Relaxed structures from a DFT study of Si on Nb's site at the 1/2⟨111⟩ edge dislocation in Nb (Im-3m)

They can include metastable forms and reference structures, such as a clean host or a free molecule. Learned potentials proposed many of the starting structures, and made any amorphous part.

The defect in the dipole's cell (Nb413Si), relaxed in PBEsol with the first 233 atoms held:
414
Lattice="32.6508 0 0 0.5205 27.8185 -2.6723 0 0 8.0168" pbc="T T T"
Nb 3.41 17.716 -1.375
Nb 6.192 17.789 -1.361
Nb 11.879 22.409 -1.353
Nb 14.924 26.809 -1.356
Nb 11.954 26.943 -1.353
Nb 9.033 27.004 -1.351
Nb 8.995 17.804 -1.336
Nb 11.789 17.762 -1.32
Nb 3.279 22.367 -1.34
Nb 6.155 22.422 -1.344
Nb 9.017 22.437 -1.348
Nb 3.171 26.859 -1.346
Nb 6.121 26.969 -1.348
Nb 3.302 5.685 -0.053
Nb 6.39 5.885 -0.086
Nb 30.233 0.993 -0.014
Nb 0.581 1.146 -0.026
Nb 15.481 1.141 0.003
Nb 3.584 1.307 -0.032
Nb 12.477 1.31 0.004
Nb 6.557 1.438 -0.029
Nb 9.505 1.443 -0.002
Nb 21.5 5.403 -0.008
Nb 24.36 5.384 -0.013
Nb 27.224 5.407 -0.016
Nb 18.624 5.462 0.002
Nb 30.104 5.469 -0.021
Nb 0.351 5.561 -0.037
Nb 15.724 5.557 0.021
Nb 12.765 5.692 0.037
Nb 16.091 10.279 -0.03
Nb 32.67 10.267 0.012
Nb 2.693 10.448 0
Nb 13.425 10.468 -0.014
Nb 5.356 10.669 -0.003
Nb 10.761 10.688 -0.009
Nb 8.059 10.792 -0.005
Nb 2.559 15.285 -0.034
Nb 13.566 15.306 0.016
Nb 5.293 15.411 -0.029
Nb 10.831 15.423 0.014
Nb 8.061 15.461 -0.008
Nb 5.227 20.105 -0.019
Nb 8.063 20.132 -0.009
Nb 10.899 20.116 -0.001
Nb 2.25 24.59 0.007
Nb 13.863 24.626 -0.031
Nb 5.172 24.683 -0.001
Nb 8.065 24.728 -0.011
Nb 10.952 24.707 -0.021
Nb 9.659 5.895 0.06
Nb 4.67 8.166 1.25
Nb 7.227 8.385 1.241
Nb 20.5 3.145 1.339
Nb 23.394 3.094 1.328
Nb 26.281 3.11 1.319
Nb 17.57 3.249 1.349
Nb 29.187 3.184 1.31
Nb 32.135 3.3 1.299
Nb 2.482 3.455 1.286
Nb 5.515 3.633 1.29
Nb 8.533 3.694 1.328
Nb 20.587 7.726 1.312
Nb 23.418 7.691 1.316
Nb 26.255 7.699 1.328
Nb 29.085 7.746 1.334
Nb 17.778 7.8 1.318
Nb 31.895 7.833 1.331
Nb 15.009 7.916 1.344
Nb 2.006 7.959 1.305
Nb 1.711 12.812 1.332
Nb 4.395 12.996 1.317
Nb 12.624 12.958 1.338
Nb 7.131 13.103 1.322
Nb 9.905 13.091 1.343
Nb 4.333 17.747 1.3
Nb 7.125 17.8 1.319
Nb 9.928 17.796 1.343
Nb 4.239 22.39 1.33
Nb 7.11 22.431 1.327
Nb 9.97 22.432 1.323
Nb 12.837 22.391 1.317
Nb 1.178 26.762 1.334
Nb 4.16 26.903 1.324
Nb 12.938 26.906 1.319
Nb 7.095 26.991 1.324
Nb 10.002 26.994 1.32
Nb 14.587 3.4 1.363
Nb 11.556 3.588 1.361
Nb 12.324 8.103 1.392
Nb 9.76 8.363 1.449
Nb 12.713 17.734 1.354
Nb 1.583 1.199 2.643
Nb 4.579 1.356 2.639
Nb 7.54 1.46 2.65
Nb 31.067 5.497 2.647
Nb 1.327 5.598 2.631
Nb 4.307 5.744 2.611
Nb 7.445 5.911 2.619
Nb 16.988 10.227 2.637
Nb 3.465 15.334 2.638
Nb 6.213 15.436 2.649
Nb 3.344 20.066 2.65
Nb 11.918 24.685 2.648
Nb 31.23 1.042 2.654
Nb 16.484 1.085 2.673
Nb 13.477 1.254 2.675
Nb 10.491 1.409 2.674
Nb 19.585 5.438 2.669
Nb 22.454 5.392 2.662
Nb 25.314 5.388 2.658
Nb 28.182 5.424 2.655
Nb 16.697 5.521 2.687
Nb 13.761 5.641 2.702
Nb 10.708 5.841 2.738
Nb 0.913 10.322 2.68
Nb 14.311 10.4 2.653
Nb 3.578 10.52 2.668
Nb 11.655 10.622 2.663
Nb 6.257 10.727 2.669
Nb 8.96 10.781 2.669
Nb 11.748 15.392 2.689
Nb 8.987 15.458 2.673
Nb 6.172 20.118 2.656
Nb 9.008 20.131 2.667
Nb 11.842 20.102 2.672
Nb 3.228 24.626 2.676
Nb 6.139 24.705 2.668
Nb 9.026 24.729 2.659
Nb 5.519 8.267 3.889
Nb 21.468 3.121 4.008
Nb 24.356 3.092 3.997
Nb 27.246 3.13 3.988
Nb 18.552 3.208 4.018
Nb 30.165 3.218 3.98
Nb 0.478 3.348 3.967
Nb 15.587 3.345 4.031
Nb 3.492 3.516 3.958
Nb 12.568 3.525 4.036
Nb 6.523 3.672 3.973
Nb 9.539 3.677 4.014
Nb 21.529 7.71 3.985
Nb 24.364 7.689 3.992
Nb 27.2 7.711 4.003
Nb 18.711 7.77 3.987
Nb 30.025 7.771 4.008
Nb 0.172 7.871 3.996
Nb 15.926 7.873 4.006
Nb 2.905 8.016 3.965
Nb 13.208 8.029 4.043
Nb 8.07 8.384 3.988
Nb 2.602 12.876 4
Nb 13.518 12.897 4.004
Nb 5.299 13.046 3.986
Nb 8.057 13.111 4.001
Nb 10.819 13.059 4.019
Nb 5.261 17.772 3.977
Nb 8.06 17.805 4
Nb 10.86 17.782 4.021
Nb 5.198 22.408 4.001
Nb 8.063 22.436 3.999
Nb 10.923 22.423 3.994
Nb 2.176 26.812 4.002
Nb 5.144 26.94 3.997
Nb 13.928 26.86 3.991
Nb 8.065 27.003 3.995
Nb 10.976 26.972 3.992
Nb 10.613 8.295 4.126
Nb 17.484 1.03 5.343
Nb 32.231 1.093 5.322
Nb 14.479 1.197 5.348
Nb 2.585 1.254 5.315
Nb 5.571 1.402 5.312
Nb 11.483 1.362 5.349
Nb 8.523 1.462 5.334
Nb 20.543 5.418 5.339
Nb 23.407 5.386 5.333
Nb 26.268 5.395 5.329
Nb 29.142 5.445 5.326
Nb 32.032 5.528 5.313
Nb 2.31 5.639 5.299
Nb 5.342 5.82 5.266
Nb 15.199 10.337 5.321
Nb 1.804 10.383 5.349
Nb 12.541 10.544 5.335
Nb 4.464 10.599 5.34
Nb 9.86 10.743 5.339
Nb 7.158 10.771 5.339
Nb 4.376 15.377 5.312
Nb 7.136 15.454 5.328
Nb 4.285 20.088 5.324
Nb 7.117 20.128 5.332
Nb 9.954 20.126 5.343
Nb 12.782 20.083 5.344
Nb 4.203 24.656 5.346
Nb 7.102 24.72 5.337
Nb 9.988 24.722 5.328
Nb 12.888 24.658 5.317
Nb 17.661 5.49 5.352
Nb 14.746 5.596 5.37
Nb 11.752 5.76 5.393
Nb 8.58 5.912 5.356
Nb 31.768 10.217 5.36
Nb 9.91 15.445 5.353
Nb 12.66 15.353 5.362
Nb 31.147 3.257 6.648
Nb 1.477 3.4 6.634
Nb 4.504 3.579 6.631
Nb 3.794 8.084 6.621
Nb 6.368 8.347 6.551
Nb 22.432 3.104 6.676
Nb 25.318 3.097 6.667
Nb 19.529 3.174 6.687
Nb 28.215 3.155 6.657
Nb 16.581 3.294 6.699
Nb 13.58 3.459 6.709
Nb 10.547 3.64 6.699
Nb 7.53 3.692 6.659
Nb 19.647 7.746 6.658
Nb 22.473 7.699 6.658
Nb 25.31 7.691 6.669
Nb 28.143 7.726 6.677
Nb 16.848 7.834 6.669
Nb 30.961 7.8 6.679
Nb 1.093 7.912 6.66
Nb 14.101 7.968 6.701
Nb 8.903 8.386 6.742
Nb 14.409 12.833 6.669
Nb 3.497 12.938 6.667
Nb 11.725 13.014 6.689
Nb 6.211 13.083 6.66
Nb 8.982 13.107 6.681
Nb 11.458 8.194 6.768
Nb 25.283 17.077 -1.351
Nb 27.978 17.236 -1.357
Nb 30.633 17.421 -1.371
Nb 0.669 17.585 -1.377
Nb 20.626 22.091 -1.392
Nb 17.653 22.244 -1.38
Nb 14.753 22.342 -1.361
Nb 20.944 26.462 -1.364
Nb 17.936 26.643 -1.362
Nb 22.585 17.137 -1.332
Nb 19.925 17.324 -1.341
Nb 17.251 17.504 -1.33
Nb 14.546 17.656 -1.317
Nb 23.838 21.774 -1.342
Nb 27.141 22 -1.3
Nb 30.136 22.167 -1.322
Nb 33.045 22.284 -1.334
Nb 23.899 26.331 -1.349
Nb 26.827 26.39 -1.327
Nb 29.815 26.551 -1.325
Nb 32.827 26.713 -1.335
Nb 21.866 19.621 -0.124
Nb 21.447 0.847 -0.004
Nb 24.352 0.807 -0.009
Nb 27.264 0.863 -0.009
Nb 18.487 0.978 -0.003
Nb 21.573 10.05 -0.036
Nb 24.371 10.021 -0.018
Nb 27.171 10.046 0.003
Nb 18.808 10.143 -0.039
Nb 29.943 10.135 0.013
Nb 24.379 14.728 -0.019
Nb 21.634 14.808 -0.027
Nb 27.128 14.793 -0.008
Nb 29.828 14.935 -0.018
Nb 18.939 14.957 -0.012
Nb 16.262 15.137 0.004
Nb 32.509 15.113 -0.029
Si 24.386 19.275 -0.027
Nb 19.218 19.823 -0.035
Nb 29.553 19.793 0.007
Nb 32.253 19.933 -0.019
Nb 2.406 20.037 -0.025
Nb 16.517 19.961 -0.008
Nb 13.718 20.059 0.001
Nb 22.879 24.098 -0.041
Nb 25.876 24.084 0.018
Nb 19.832 24.318 -0.049
Nb 28.92 24.286 0.026
Nb 16.818 24.501 -0.043
Nb 31.937 24.463 0.019
Nb 26.908 19.597 0.094
Nb 23.449 12.372 1.308
Nb 26.22 12.39 1.33
Nb 20.693 12.451 1.299
Nb 28.972 12.48 1.34
Nb 17.981 12.592 1.306
Nb 31.68 12.633 1.338
Nb 15.303 12.772 1.319
Nb 23.483 17.086 1.314
Nb 26.183 17.122 1.296
Nb 20.791 17.26 1.323
Nb 28.848 17.298 1.309
Nb 18.141 17.446 1.341
Nb 31.524 17.477 1.301
Nb 1.577 17.632 1.293
Nb 24.897 21.773 1.3
Nb 21.611 22.022 1.271
Nb 18.623 22.199 1.294
Nb 1.358 22.311 1.335
Nb 15.718 22.315 1.307
Nb 24.865 26.327 1.332
Nb 21.933 26.41 1.312
Nb 27.814 26.437 1.348
Nb 18.939 26.587 1.308
Nb 30.816 26.604 1.343
Nb 15.925 26.757 1.313
Nb 15.457 17.61 1.352
Nb 28.124 22.063 1.366
Nb 31.105 22.213 1.353
Nb 22.73 19.512 2.461
Nb 22.502 10.034 2.64
Nb 19.722 10.101 2.632
Nb 30.723 14.993 2.649
Nb 0.755 15.172 2.642
Nb 20.136 19.755 2.615
Nb 0.541 19.971 2.648
Nb 20.852 24.244 2.632
Nb 17.82 24.442 2.626
Nb 14.842 24.591 2.639
Nb 22.419 0.821 2.668
Nb 25.317 0.812 2.661
Nb 19.48 0.927 2.668
Nb 28.245 0.902 2.661
Nb 25.305 10.02 2.661
Nb 28.099 10.068 2.68
Nb 30.858 10.173 2.686
Nb 22.53 14.728 2.657
Nb 25.297 14.735 2.655
Nb 28.038 14.82 2.661
Nb 19.831 14.896 2.656
Nb 17.153 15.075 2.672
Nb 14.469 15.254 2.685
Nb 25.241 19.401 2.705
Nb 27.773 19.647 2.724
Nb 30.437 19.843 2.671
Nb 17.421 19.924 2.664
Nb 14.652 20.03 2.673
Nb 23.878 24.08 2.652
Nb 26.88 24.148 2.684
Nb 29.925 24.349 2.698
Nb 32.929 24.509 2.686
Nb 22.738 21.909 3.946
Nb 21.609 12.411 3.974
Nb 24.375 12.363 3.99
Nb 27.143 12.403 4.007
Nb 18.879 12.54 3.975
Nb 29.879 12.524 4.013
Nb 16.193 12.71 3.987
Nb 32.575 12.692 4.009
Nb 24.381 17.033 3.99
Nb 21.704 17.184 3.99
Nb 27.064 17.166 3.991
Nb 19.035 17.386 4.008
Nb 29.738 17.358 3.979
Nb 32.418 17.535 3.969
Nb 16.358 17.56 4.021
Nb 2.489 17.676 3.967
Nb 13.634 17.697 4.027
Nb 26.007 21.892 4.037
Nb 19.629 22.146 3.966
Nb 29.125 22.116 4.024
Nb 32.08 22.247 4.013
Nb 2.319 22.342 4.005
Nb 16.68 22.279 3.976
Nb 13.795 22.369 3.987
Nb 22.916 26.364 3.991
Nb 25.848 26.351 4.01
Nb 19.94 26.528 3.98
Nb 28.816 26.497 4.021
Nb 16.929 26.701 3.984
Nb 31.823 26.659 4.013
Nb 23.386 0.811 5.338
Nb 26.286 0.833 5.333
Nb 20.467 0.884 5.338
Nb 29.235 0.946 5.332
Nb 23.437 10.021 5.32
Nb 26.24 10.032 5.342
Nb 20.647 10.073 5.306
Nb 17.894 10.183 5.308
Nb 23.46 14.739 5.325
Nb 26.229 14.718 5.323
Nb 20.726 14.837 5.321
Nb 28.934 14.876 5.328
Nb 18.046 15.017 5.339
Nb 31.617 15.051 5.318
Nb 1.654 15.232 5.312
Nb 23.538 19.405 5.264
Nb 21.006 19.68 5.265
Nb 18.335 19.872 5.318
Nb 31.351 19.896 5.325
Nb 1.469 20.005 5.319
Nb 15.58 19.998 5.343
Nb 24.877 24.074 5.341
Nb 21.872 24.169 5.309
Nb 18.827 24.385 5.295
Nb 15.828 24.548 5.306
Nb 29.025 10.095 5.356
Nb 15.367 15.196 5.353
Nb 28.639 19.725 5.376
Nb 27.901 24.215 5.362
Nb 30.933 24.405 5.367
Nb 1.267 24.553 5.353
Nb 26.049 19.492 5.52
Nb 22.53 12.396 6.65
Nb 19.784 12.494 6.646
Nb 25.299 12.369 6.671
Nb 28.059 12.44 6.684
Nb 30.781 12.575 6.685
Nb 17.085 12.651 6.655
Nb 0.816 12.754 6.679

The defect in the dipole's cell (Nb413Si), relaxed in PBEsol with the first 234 atoms held:
414
Lattice="32.6508 0 0 0.5205 27.8185 -2.6723 0 0 8.0168" pbc="T T T"
Nb 6.192 17.789 -1.361
Nb 11.879 22.409 -1.353
Nb 14.924 26.809 -1.356
Nb 11.954 26.943 -1.353
Nb 9.033 27.004 -1.351
Nb 8.995 17.804 -1.336
Nb 11.789 17.762 -1.32
Nb 6.155 22.422 -1.344
Nb 9.017 22.437 -1.348
Nb 3.171 26.859 -1.346
Nb 6.121 26.969 -1.348
Nb 3.302 5.685 -0.053
Nb 6.39 5.885 -0.086
Nb 18.482 0.978 -0.004
Nb 0.581 1.146 -0.026
Nb 15.481 1.141 0.003
Nb 3.584 1.307 -0.032
Nb 12.477 1.31 0.004
Nb 6.557 1.438 -0.029
Nb 9.505 1.443 -0.002
Nb 21.5 5.403 -0.008
Nb 24.36 5.384 -0.013
Nb 27.224 5.407 -0.016
Nb 18.624 5.462 0.002
Nb 30.104 5.469 -0.021
Nb 0.351 5.561 -0.037
Nb 15.724 5.557 0.021
Nb 12.765 5.692 0.037
Nb 16.091 10.279 -0.03
Nb 32.67 10.267 0.012
Nb 2.693 10.448 0
Nb 13.425 10.468 -0.014
Nb 5.356 10.669 -0.003
Nb 10.761 10.688 -0.009
Nb 8.059 10.792 -0.005
Nb 13.566 15.306 0.016
Nb 5.293 15.411 -0.029
Nb 10.831 15.423 0.014
Nb 8.061 15.461 -0.008
Nb 5.227 20.105 -0.019
Nb 8.063 20.132 -0.009
Nb 10.899 20.116 -0.001
Nb 13.72 20.061 -0.001
Nb 13.863 24.626 -0.031
Nb 5.172 24.683 -0.001
Nb 8.065 24.728 -0.011
Nb 10.952 24.707 -0.021
Nb 9.659 5.895 0.06
Nb 4.67 8.166 1.25
Nb 7.227 8.385 1.241
Nb 20.5 3.145 1.339
Nb 23.394 3.094 1.328
Nb 26.281 3.11 1.319
Nb 17.57 3.249 1.349
Nb 29.187 3.184 1.31
Nb 32.135 3.3 1.299
Nb 2.482 3.455 1.286
Nb 5.515 3.633 1.29
Nb 8.533 3.694 1.328
Nb 20.587 7.726 1.312
Nb 23.418 7.691 1.316
Nb 26.255 7.699 1.328
Nb 29.085 7.746 1.334
Nb 17.778 7.8 1.318
Nb 31.895 7.833 1.331
Nb 15.009 7.916 1.344
Nb 2.006 7.959 1.305
Nb 15.299 12.77 1.318
Nb 4.395 12.996 1.317
Nb 12.624 12.958 1.338
Nb 7.131 13.103 1.322
Nb 9.905 13.091 1.343
Nb 4.333 17.747 1.3
Nb 7.125 17.8 1.319
Nb 9.928 17.796 1.343
Nb 4.239 22.39 1.33
Nb 7.11 22.431 1.327
Nb 9.97 22.432 1.323
Nb 12.837 22.391 1.317
Nb 1.178 26.762 1.334
Nb 15.924 26.755 1.314
Nb 4.16 26.903 1.324
Nb 12.938 26.906 1.319
Nb 7.095 26.991 1.324
Nb 10.002 26.994 1.32
Nb 14.587 3.4 1.363
Nb 11.556 3.588 1.361
Nb 12.324 8.103 1.392
Nb 9.76 8.363 1.449
Nb 12.713 17.734 1.354
Nb 1.583 1.199 2.643
Nb 4.579 1.356 2.639
Nb 7.54 1.46 2.65
Nb 31.067 5.497 2.647
Nb 1.327 5.598 2.631
Nb 4.307 5.744 2.611
Nb 7.445 5.911 2.619
Nb 16.988 10.227 2.637
Nb 3.465 15.334 2.638
Nb 6.213 15.436 2.649
Nb 14.843 24.587 2.638
Nb 11.918 24.685 2.648
Nb 31.23 1.042 2.654
Nb 16.484 1.085 2.673
Nb 13.477 1.254 2.675
Nb 10.491 1.409 2.674
Nb 19.585 5.438 2.669
Nb 22.454 5.392 2.662
Nb 25.314 5.388 2.658
Nb 28.182 5.424 2.655
Nb 16.697 5.521 2.687
Nb 13.761 5.641 2.702
Nb 10.708 5.841 2.738
Nb 0.913 10.322 2.68
Nb 14.311 10.4 2.653
Nb 3.578 10.52 2.668
Nb 11.655 10.622 2.663
Nb 6.257 10.727 2.669
Nb 8.96 10.781 2.669
Nb 14.467 15.253 2.684
Nb 11.748 15.392 2.689
Nb 8.987 15.458 2.673
Nb 6.172 20.118 2.656
Nb 9.008 20.131 2.667
Nb 11.842 20.102 2.672
Nb 3.228 24.626 2.676
Nb 6.139 24.705 2.668
Nb 9.026 24.729 2.659
Nb 5.519 8.267 3.889
Nb 21.468 3.121 4.008
Nb 24.356 3.092 3.997
Nb 27.246 3.13 3.988
Nb 18.552 3.208 4.018
Nb 30.165 3.218 3.98
Nb 0.478 3.348 3.967
Nb 15.587 3.345 4.031
Nb 3.492 3.516 3.958
Nb 12.568 3.525 4.036
Nb 6.523 3.672 3.973
Nb 9.539 3.677 4.014
Nb 21.529 7.71 3.985
Nb 24.364 7.689 3.992
Nb 27.2 7.711 4.003
Nb 18.711 7.77 3.987
Nb 30.025 7.771 4.008
Nb 0.172 7.871 3.996
Nb 15.926 7.873 4.006
Nb 2.905 8.016 3.965
Nb 13.208 8.029 4.043
Nb 8.07 8.384 3.988
Nb 2.602 12.876 4
Nb 13.518 12.897 4.004
Nb 5.299 13.046 3.986
Nb 8.057 13.111 4.001
Nb 10.819 13.059 4.019
Nb 13.632 17.699 4.026
Nb 5.261 17.772 3.977
Nb 8.06 17.805 4
Nb 10.86 17.782 4.021
Nb 5.198 22.408 4.001
Nb 8.063 22.436 3.999
Nb 10.923 22.423 3.994
Nb 13.797 22.369 3.985
Nb 2.176 26.812 4.002
Nb 5.144 26.94 3.997
Nb 13.928 26.86 3.991
Nb 8.065 27.003 3.995
Nb 10.976 26.972 3.992
Nb 10.613 8.295 4.126
Nb 17.484 1.03 5.343
Nb 32.231 1.093 5.322
Nb 14.479 1.197 5.348
Nb 2.585 1.254 5.315
Nb 5.571 1.402 5.312
Nb 11.483 1.362 5.349
Nb 8.523 1.462 5.334
Nb 20.543 5.418 5.339
Nb 23.407 5.386 5.333
Nb 26.268 5.395 5.329
Nb 29.142 5.445 5.326
Nb 32.032 5.528 5.313
Nb 2.31 5.639 5.299
Nb 5.342 5.82 5.266
Nb 17.893 10.18 5.306
Nb 15.199 10.337 5.321
Nb 1.804 10.383 5.349
Nb 12.541 10.544 5.335
Nb 4.464 10.599 5.34
Nb 9.86 10.743 5.339
Nb 7.158 10.771 5.339
Nb 4.376 15.377 5.312
Nb 7.136 15.454 5.328
Nb 4.285 20.088 5.324
Nb 7.117 20.128 5.332
Nb 9.954 20.126 5.343
Nb 12.782 20.083 5.344
Nb 4.203 24.656 5.346
Nb 7.102 24.72 5.337
Nb 9.988 24.722 5.328
Nb 12.888 24.658 5.317
Nb 17.661 5.49 5.352
Nb 14.746 5.596 5.37
Nb 11.752 5.76 5.393
Nb 8.58 5.912 5.356
Nb 9.91 15.445 5.353
Nb 12.66 15.353 5.362
Nb 31.147 3.257 6.648
Nb 1.477 3.4 6.634
Nb 4.504 3.579 6.631
Nb 3.794 8.084 6.621
Nb 6.368 8.347 6.551
Nb 22.432 3.104 6.676
Nb 25.318 3.097 6.667
Nb 19.529 3.174 6.687
Nb 28.215 3.155 6.657
Nb 16.581 3.294 6.699
Nb 13.58 3.459 6.709
Nb 10.547 3.64 6.699
Nb 7.53 3.692 6.659
Nb 19.647 7.746 6.658
Nb 22.473 7.699 6.658
Nb 25.31 7.691 6.669
Nb 28.143 7.726 6.677
Nb 16.848 7.834 6.669
Nb 30.961 7.8 6.679
Nb 1.093 7.912 6.66
Nb 14.101 7.968 6.701
Nb 8.903 8.386 6.742
Nb 14.409 12.833 6.669
Nb 3.497 12.938 6.667
Nb 11.725 13.014 6.689
Nb 6.211 13.083 6.66
Nb 8.982 13.107 6.681
Nb 11.458 8.194 6.768
Nb 22.617 17.149 -1.359
Nb 27.973 17.207 -1.352
Nb 30.643 17.412 -1.367
Nb 0.675 17.584 -1.377
Nb 3.41 17.714 -1.377
Nb 23.739 21.883 -1.383
Nb 20.607 22.097 -1.385
Nb 17.646 22.238 -1.372
Nb 14.756 22.339 -1.362
Nb 23.899 26.345 -1.356
Nb 20.931 26.483 -1.368
Nb 17.926 26.648 -1.363
Nb 25.294 17.041 -1.35
Nb 19.935 17.327 -1.343
Nb 17.261 17.507 -1.328
Nb 14.551 17.656 -1.319
Nb 27.006 21.928 -1.296
Nb 30.099 22.16 -1.322
Nb 33.045 22.286 -1.335
Nb 3.279 22.37 -1.342
Nb 26.832 26.373 -1.337
Nb 29.808 26.541 -1.328
Nb 32.819 26.709 -1.335
Nb 21.884 19.608 -0.106
Nb 19.818 24.332 -0.052
Nb 24.359 0.808 -0.012
Nb 21.448 0.854 -0.01
Nb 27.265 0.857 -0.016
Nb 30.226 0.988 -0.017
Nb 24.369 10.018 -0.017
Nb 27.169 10.046 0.004
Nb 18.806 10.141 -0.038
Nb 21.572 10.051 -0.034
Nb 29.944 10.128 0.015
Nb 24.378 14.734 -0.014
Nb 27.141 14.744 -0.016
Nb 21.633 14.799 -0.024
Nb 29.837 14.924 -0.017
Nb 18.944 14.96 -0.009
Nb 16.264 15.139 0.004
Nb 32.516 15.106 -0.028
Nb 2.558 15.284 -0.034
Nb 24.42 19.414 -0.034
Nb 19.246 19.819 -0.038
Nb 29.548 19.78 0.022
Nb 32.277 19.94 -0.024
Nb 2.408 20.04 -0.027
Nb 16.509 19.956 -0.007
Nb 22.863 24.137 -0.032
Nb 25.866 24.09 0.002
Nb 28.89 24.258 0.019
Nb 16.812 24.5 -0.043
Nb 31.92 24.453 0.018
Nb 2.248 24.593 0.005
Nb 26.943 19.53 0.177
Nb 23.448 12.381 1.314
Nb 26.218 12.381 1.336
Nb 20.693 12.456 1.303
Nb 28.97 12.474 1.344
Nb 17.981 12.596 1.307
Nb 31.68 12.628 1.34
Nb 1.71 12.812 1.332
Nb 23.49 17.106 1.335
Nb 26.192 17.104 1.322
Nb 20.825 17.265 1.328
Nb 28.884 17.287 1.317
Nb 18.155 17.448 1.339
Nb 31.538 17.474 1.3
Nb 1.582 17.632 1.294
Nb 21.619 22.037 1.268
Nb 18.626 22.201 1.288
Nb 31.103 22.209 1.348
Nb 1.357 22.32 1.334
Nb 15.716 22.307 1.306
Nb 24.882 26.328 1.322
Nb 21.933 26.424 1.304
Nb 27.815 26.423 1.342
Nb 18.933 26.591 1.307
Nb 30.81 26.598 1.343
Nb 15.458 17.61 1.352
Nb 24.867 21.782 1.371
Nb 28.117 22.038 1.377
Nb 22.764 19.571 2.531
Nb 22.501 10.034 2.642
Nb 19.724 10.108 2.634
Nb 22.545 14.778 2.649
Nb 0.758 15.169 2.642
Nb 20.131 19.766 2.625
Nb 3.346 20.066 2.647
Nb 23.863 24.082 2.635
Nb 20.824 24.269 2.62
Nb 17.805 24.452 2.625
Nb 22.424 0.826 2.664
Nb 25.325 0.815 2.658
Nb 19.479 0.933 2.666
Nb 28.246 0.895 2.659
Nb 25.302 10.024 2.663
Nb 28.098 10.067 2.681
Nb 30.857 10.174 2.687
Nb 25.295 14.733 2.661
Nb 28.036 14.829 2.667
Nb 19.84 14.904 2.657
Nb 30.729 14.987 2.653
Nb 17.159 15.08 2.671
Si 25.294 19.288 2.691
Nb 30.473 19.845 2.674
Nb 17.446 19.916 2.658
Nb 0.536 19.974 2.65
Nb 14.654 20.028 2.671
Nb 26.861 24.107 2.693
Nb 29.911 24.333 2.697
Nb 32.923 24.509 2.687
Nb 27.811 19.647 2.757
Nb 22.591 21.987 3.944
Nb 21.606 12.421 3.976
Nb 24.369 12.367 3.99
Nb 27.137 12.41 4.01
Nb 18.881 12.542 3.976
Nb 29.879 12.521 4.015
Nb 16.195 12.713 3.987
Nb 32.576 12.69 4.01
Nb 24.395 17.073 3.985
Nb 21.7 17.211 3.993
Nb 27.089 17.158 3.968
Nb 19.043 17.39 4.009
Nb 29.752 17.352 3.981
Nb 32.431 17.53 3.972
Nb 16.364 17.561 4.019
Nb 2.494 17.676 3.965
Nb 25.909 21.783 4.01
Nb 29.106 22.109 4.035
Nb 19.593 22.155 3.961
Nb 2.32 22.345 4.005
Nb 16.682 22.277 3.975
Nb 32.075 22.254 4.022
Nb 25.848 26.337 4.003
Nb 22.919 26.38 3.98
Nb 19.934 26.539 3.977
Nb 28.803 26.475 4.016
Nb 16.922 26.705 3.983
Nb 31.813 26.653 4.011
Nb 23.63 19.488 5.131
Nb 23.394 0.809 5.335
Nb 26.292 0.828 5.329
Nb 20.466 0.891 5.337
Nb 29.232 0.939 5.33
Nb 23.433 10.025 5.32
Nb 26.236 10.028 5.342
Nb 20.643 10.073 5.307
Nb 23.445 14.712 5.335
Nb 26.214 14.75 5.333
Nb 20.735 14.849 5.326
Nb 28.943 14.861 5.334
Nb 18.05 15.019 5.34
Nb 31.623 15.048 5.321
Nb 1.657 15.228 5.312
Nb 21.041 19.694 5.265
Nb 18.343 19.877 5.327
Nb 31.358 19.891 5.338
Nb 1.477 20.01 5.318
Nb 15.586 19.994 5.341
Nb 24.864 24.075 5.33
Nb 21.842 24.2 5.304
Nb 18.809 24.392 5.295
Nb 15.823 24.548 5.307
Nb 29.022 10.095 5.357
Nb 31.766 10.217 5.358
Nb 15.369 15.199 5.352
Nb 26.136 19.412 5.415
Nb 28.671 19.708 5.385
Nb 27.871 24.184 5.36
Nb 30.915 24.397 5.368
Nb 1.262 24.553 5.354
Nb 19.784 12.495 6.648
Nb 22.525 12.389 6.653
Nb 25.294 12.367 6.672
Nb 28.057 12.43 6.686
Nb 30.783 12.571 6.687
Nb 0.819 12.75 6.68
Nb 17.086 12.652 6.655
